Relaxed structures: amorphous Ta51Ti49

A learned potential made each cell by melting and quenching, and DFT then relaxed it at 0 K.

A cell of the glass, with its volume free (Ta50Ti48), relaxed in r2SCAN:
98
Lattice="12.0604 0 0 0 12.0604 0 0 0 12.0604" pbc="T T T"
Ti 1.855 6.857 0.117
Ta 9.053 1.319 0.179
Ti 6.481 11.623 0.175
Ta 3.58 11.97 0.567
Ti 1.742 2.348 0.848
Ti 6.344 2.06 1.01
Ti 4.65 9.317 1.028
Ti 0.66 11.809 0.989
Ta 3.645 4.789 1.054
Ta 9.677 10.764 1.115
Ti 11.15 3.442 1.171
Ti 11.852 8.71 1.172
Ti 9.01 7.885 1.334
Ti 8.503 5.19 1.647
Ta 6.245 6.995 1.728
Ti 3.962 2.354 2.208
Ti 1.168 5.103 2.186
Ta 3.403 7.05 2.529
Ta 7.901 0.385 2.623
Ti 8.753 2.907 2.602
Ta 7.358 9.732 2.606
Ti 2.567 9.816 2.6
Ta 11.003 1.236 2.733
Ta 10.815 6.308 2.82
Ta 5.145 11.581 2.752
Ta 6.141 4.263 2.946
Ti 2.568 0.397 3.436
Ta 0.161 10.87 3.397
Ta 10.114 9.133 3.499
Ti 1.32 2.701 3.697
Ta 0.805 8.067 3.909
Ti 4.97 8.985 3.866
Ta 8.041 7.26 3.974
Ti 5.719 1.776 4.179
Ta 11.066 3.795 4.202
Ti 3.619 4.447 4.234
Ti 9.746 11.674 4.642
Ta 5.625 6.318 4.697
Ta 8.45 4.602 4.889
Ti 1.056 5.528 5.057
Ti 6.94 11.261 5.123
Ta 8.2 1.877 5.209
Ta 10.583 7.025 5.39
Ta 3.284 7.471 5.406
Ti 4.339 11.42 5.472
Ti 0.76 0.561 5.557
Ti 2.067 10.144 5.583
Ti 3.471 2.123 5.852
Ta 11.49 9.944 6
Ta 5.893 3.828 6.131
Ta 8.782 9.234 6.087
Ti 6.209 8.559 6.356
Ti 10.523 2.044 6.481
Ta 0.956 3.132 6.666
Ti 10.627 4.837 6.846
Ta 8.008 6.355 6.94
Ta 1.105 7.751 6.885
Ta 5.957 1.123 7.084
Ta 2.968 4.911 7.097
Ti 8.585 0.006 7.167
Ti 5.096 6.259 7.422
Ta 3.881 9.548 7.554
Ti 2.989 0.284 7.817
Ta 8.259 3.378 7.828
Ti 10.645 7.857 7.948
Ta 0.158 0.636 8.33
Ti 6.422 10.698 8.425
Ta 10.285 10.463 8.461
Ti 4.808 3.046 8.604
Ta 1.288 10.066 8.594
Ta 0.746 5.543 8.713
Ta 8.118 8.471 8.776
Ta 11.169 3.323 9.02
Ta 2.063 2.751 9.288
Ti 2.805 7.551 9.251
Ta 5.597 7.945 9.326
Ti 9.604 1.28 9.379
Ta 6.662 5.115 9.367
Ta 9.77 5.873 9.371
Ta 4.841 0.479 9.894
Ti 3.614 5.089 9.989
Ti 7.034 1.827 10.077
Ti 0.231 7.888 10.191
Ti 4.155 10.076 10.311
Ta 8.484 11.142 10.433
Ti 1.989 0.162 10.497
Ta 9.887 8.616 10.926
Ta 11.46 10.942 10.86
Ti 8.924 3.78 10.976
Ti 11.755 1.665 11.168
Ti 4.057 2.598 11.314
Ta 0.963 4.397 11.297
Ta 7.841 6.531 11.31
Ti 4.641 6.971 11.641
Ta 7.038 9.086 11.632
Ta 1.925 9.625 11.692
Ti 6.199 4.43 12.037
Ti 10.876 6.104 12.027

A cell of the glass, with its volume free (Ta50Ti48), relaxed in r2SCAN:
98
Lattice="12.0493 0 0 0 12.0493 0 0 0 12.0493" pbc="T T T"
Ta 5.526 1.073 0.039
Ti 2.469 5.727 0
Ta 8.496 1.344 0.131
Ta 6.788 8.086 0.089
Ta 1.895 2.65 0.186
Ta 8.021 10.629 0.447
Ta 3.345 11.332 0.416
Ta 4.653 3.806 0.452
Ta 7.105 5.475 1.04
Ti 0.152 7.406 1.093
Ta 10.88 10.774 1.189
Ta 11.228 1.507 1.323
Ti 9.517 3.618 1.368
Ta 0.123 4.434 1.461
Ti 5.333 9.525 1.748
Ta 4.415 6.63 1.785
Ta 6.865 2.707 1.887
Ti 9.122 7.746 1.875
Ta 1.353 11.959 2.019
Ti 2.251 9.361 2.229
Ti 3.843 1.869 2.37
Ti 6.436 0.03 2.456
Ta 2.726 4.506 2.535
Ti 8.993 1.241 3.064
Ti 9.021 10.46 3.097
Ti 6.568 7.157 3.224
Ti 3.968 11.304 3.166
Ta 1.078 2.361 3.283
Ti 11.002 6.093 3.34
Ta 11.509 9.08 3.34
Ti 5.508 4.265 3.436
Ta 8.504 5.006 3.379
Ta 1.688 7.035 3.421
Ta 11.386 12.026 3.999
Ti 10.65 3.162 4.091
Ta 4.1 8.495 4.13
Ti 6.695 9.794 4.175
Ti 8.902 7.598 4.646
Ti 5.453 1.547 4.702
Ti 4.16 5.822 4.937
Ta 2.375 0.305 4.964
Ta 3.135 3.113 4.989
Ti 0.755 4.783 5.106
Ti 1.756 9.665 5.109
Ta 7.87 2.933 5.218
Ta 7.92 11.904 5.246
Ta 7.011 5.544 5.637
Ta 11.585 7.61 5.667
Ti 9.472 9.688 5.855
Ti 4.86 11.213 5.859
Ti 9.848 5.161 6.086
Ta 5.93 7.967 6.096
Ti 9.983 1.407 6.22
Ti 0.771 1.919 6.221
Ti 2.379 6.971 6.259
Ta 11.721 10.933 6.519
Ti 5.319 3.611 6.724
Ta 6.836 1.176 7.29
Ta 3.772 9.161 7.318
Ta 3.72 1.704 7.397
Ta 6.935 10.103 7.37
Ta 2.395 4.377 7.463
Ta 8.184 7.252 7.485
Ta 11.308 3.511 7.84
Ti 0.166 6.085 7.761
Ta 1.049 8.801 7.791
Ta 2.025 11.615 7.8
Ta 5.183 5.91 8.013
Ti 9.256 11.389 8.03
Ti 7.666 4.356 8.071
Ti 11.373 0.869 8.548
Ti 10.387 8.237 8.454
Ti 4.879 11.471 8.647
Ta 8.974 2.143 9.011
Ta 1.442 2.269 9.218
Ta 2.857 6.853 9.215
Ta 10.044 5.292 9.375
Ti 5.56 8.317 9.356
Ti 5.911 2.54 9.482
Ti 11.745 10.304 9.533
Ti 8.155 9.521 9.841
Ti 2.814 9.885 9.839
Ti 7.302 0.129 9.907
Ta 3.594 3.959 9.853
Ti 0.82 4.783 10.247
Ta 7.949 6.667 10.2
Ti 3.488 1.007 10.303
Ta 0.368 7.502 10.333
Ti 10.025 11.879 10.719
Ta 10.998 2.843 10.906
Ta 5.272 5.953 10.899
Ti 7.874 3.883 11
Ti 0.756 0.299 11.16
Ti 5.568 10.411 11.162
Ta 10.108 8.614 11.431
Ta 3.66 8.32 11.766
Ti 0.985 9.705 11.914
Ti 10.251 5.823 12.02

A cell of the glass, with its volume free (Ta50Ti48), relaxed in r2SCAN:
98
Lattice="12.0561 0 0 0 12.0561 0 0 0 12.0561" pbc="T T T"
Ta 2.542 4.642 0.193
Ta 11.11 9.401 0.209
Ti 8.736 11.322 0.331
Ti 2.894 0.794 0.53
Ta 4.841 2.692 0.829
Ti 3.502 7.452 0.758
Ti 7.595 6.48 0.867
Ta 10.411 6.788 0.959
Ti 11.915 4.366 1.051
Ta 6.474 9.735 1.21
Ti 1.013 11.419 1.7
Ta 11.307 1.813 1.792
Ta 7.887 1.617 2.146
Ta 1.083 8.51 2.083
Ti 3.723 9.958 2.05
Ti 5.556 0.2 2.162
Ta 8.832 8.78 2.178
Ti 9.436 4.059 2.312
Ti 6.609 4.328 2.337
Ti 2.132 2.889 2.393
Ta 1.47 5.878 2.407
Ti 10.586 11.28 2.405
Ta 4.1 5.056 2.479
Ta 5.85 7.406 2.737
Ti 3.24 0.422 3.461
Ta 8.259 11.144 3.521
Ta 11.016 6.246 3.647
Ta 4.904 2.629 3.931
Ti 8.194 6.34 3.903
Ta 3.432 7.59 3.859
Ti 11.042 8.96 3.909
Ta 0.585 0.813 4.047
Ta 0.016 3.611 3.969
Ta 5.78 10.077 3.961
Ta 9.7 1.631 4.268
Ti 1.646 10.175 4.252
Ti 7.551 3.511 4.53
Ti 2.57 5.026 4.848
Ta 5.36 5.359 5.035
Ta 6.999 0.787 5.137
Ti 1.017 7.431 5.175
Ta 9.919 4.379 5.422
Ti 8.657 8.963 5.35
Ti 10.995 11.293 5.429
Ta 2.379 2.467 5.552
Ta 6.199 7.8 5.722
Ti 4.457 0.15 5.852
Ti 3.921 9.536 5.857
Ti 10.385 6.964 6.336
Ta 11.555 1.949 6.367
Ti 1.651 12.035 6.622
Ta 5.801 3.134 6.729
Ta 0.472 4.663 6.743
Ti 6.544 10.356 6.693
Ta 7.765 5.494 6.753
Ti 3.373 7.014 6.924
Ta 8.699 2.441 6.953
Ti 1.527 9.412 7.094
Ti 8.953 11.64 7.201
Ta 10.756 9.365 7.385
Ti 3.151 4.329 7.722
Ti 3.782 1.581 7.97
Ta 6.51 0.864 8.116
Ta 0.837 7.062 8.244
Ta 8.289 8.203 8.218
Ta 10.112 5.185 8.321
Ta 5.571 5.802 8.3
Ti 4.126 10.862 8.314
Ta 1.264 2.263 8.415
Ti 11.446 11.988 8.389
Ta 5.572 8.528 8.525
Ta 10.733 2.628 9.137
Ti 7.956 3.521 9.234
Ta 3.025 8.688 9.587
Ti 8.701 0.839 9.707
Ta 5.403 3.34 9.684
Ti 0.395 9.638 9.672
Ta 0.747 4.742 9.8
Ta 9.764 10.343 9.846
Ti 6.891 10.689 9.836
Ta 10.58 7.51 9.923
Ti 2.049 11.955 9.882
Ta 3.339 6.073 9.981
Ta 7.794 6.064 10.101
Ti 4.591 0.726 10.329
Ti 3 2.892 10.436
Ta 10.177 4.725 11.055
Ti 5.655 7.891 11.131
Ti 8.286 8.654 11.321
Ti 11.537 11.954 11.323
Ti 0.556 2.358 11.386
Ti 4.596 10.533 11.431
Ta 0.898 7.113 11.518
Ti 6.755 1.01 11.619
Ti 5.327 5.274 11.838
Ta 1.963 9.914 11.844
Ti 9.637 2.02 11.88
Ta 7.611 3.765 11.979

A cell of the glass, with its volume free (Ta52Ti50), relaxed in r2SCAN:
102
Lattice="12.181 0 0 0 12.181 0 0 0 12.181" pbc="T T T"
Ti 9.589 10.529 0.031
Ta 4.179 2.907 0.122
Ti 4.322 5.632 0.107
Ta 10.83 4.437 0.236
Ti 0.341 11.909 0.204
Ta 8.223 5.885 0.479
Ti 2.815 7.734 0.773
Ti 6.926 10.373 0.989
Ta 10.627 1.435 1.123
Ti 6.153 7.623 1.099
Ti 12.152 8.79 1.091
Ta 6.26 1.627 1.344
Ta 1.492 2.747 1.264
Ti 2.935 0.386 1.435
Ti 0.652 5.94 1.351
Ti 8.641 3.302 1.811
Ti 4.269 9.76 1.83
Ti 5.873 4.352 1.942
Ta 8.818 8.497 1.939
Ta 1.621 10.388 2.284
Ti 8.157 0.087 2.419
Ta 2.907 4.908 2.534
Ta 10.226 6.056 2.484
Ti 10.931 11.099 2.469
Ti 11.526 3.531 2.823
Ti 4.108 2.275 3.005
Ta 4.598 6.976 3.134
Ta 0.474 0.908 3.159
Ti 7.308 5.939 3.301
Ti 1.727 7.698 3.313
Ta 5.371 11.876 3.307
Ta 6.502 9.267 3.692
Ta 11.227 8.264 3.766
Ti 9.686 1.426 3.929
Ta 6.949 2.586 4.073
Ti 9.174 10.372 4.205
Ta 0.543 5.469 4.281
Ti 2.728 11.975 4.33
Ti 1.965 3.078 4.434
Ta 9.46 4.233 4.461
Ta 3.448 9.155 4.635
Ta 4.975 4.467 4.754
Ta 8.629 7.629 4.768
Ti 0.454 10.332 4.782
Ta 7.378 0.067 5.32
Ta 4.534 1.316 5.548
Ta 3.015 6.235 5.501
Ti 11.332 0.178 5.648
Ti 11.567 2.93 5.659
Ta 5.875 7.416 5.699
Ti 10.651 6.326 6.015
Ta 7.533 4.961 6.06
Ta 5.019 10.591 6.152
Ta 0.98 8.037 6.343
Ti 10.36 9.001 6.374
Ti 8.809 2.296 6.454
Ti 7.574 9.632 6.496
Ti 1.482 1.253 6.63
Ta 3.234 3.674 6.904
Ta 2.356 10.762 6.922
Ti 0.58 4.837 6.995
Ta 5.985 2.734 7.139
Ti 9.3 11.71 7.338
Ta 3.785 8.282 7.435
Ti 5.191 5.725 7.646
Ta 9.949 4.422 7.836
Ta 8.217 7.046 7.761
Ta 11.856 10.546 7.83
Ti 6.359 12.071 7.832
Ti 3.723 1.066 8.162
Ti 11.232 1.774 8.224
Ta 2.119 6.022 8.542
Ta 11.402 7.431 8.621
Ti 6.254 8.757 8.718
Ta 7.343 4.213 8.867
Ti 8.282 1.404 9.023
Ta 1.631 2.94 8.975
Ti 9.323 9.476 9.04
Ta 1.723 8.987 9.105
Ta 4.166 10.765 9.277
Ti 1.21 11.994 9.465
Ta 4.375 3.977 9.643
Ti 11.85 4.841 9.886
Ti 5.835 1.523 10.101
Ti 9.294 5.931 10.086
Ti 3.693 7.202 10.126
Ta 7.249 11.055 10.249
Ta 10.423 12.165 10.163
Ta 6.307 6.355 10.313
Ti 9.608 3.109 10.486
Ta 11.743 9.709 10.651
Ti 2.795 1.167 10.925
Ti 0.805 7.117 11.021
Ta 0.002 2.155 11.065
Ta 7.97 8.412 11.199
Ti 1.981 4.538 11.309
Ta 5.126 9.142 11.299
Ti 6.914 3.645 11.566
Ta 2.407 10.233 11.657
Ta 8.284 0.835 11.863
Ta 4.958 11.876 11.939
Ti 10.473 7.392 11.986
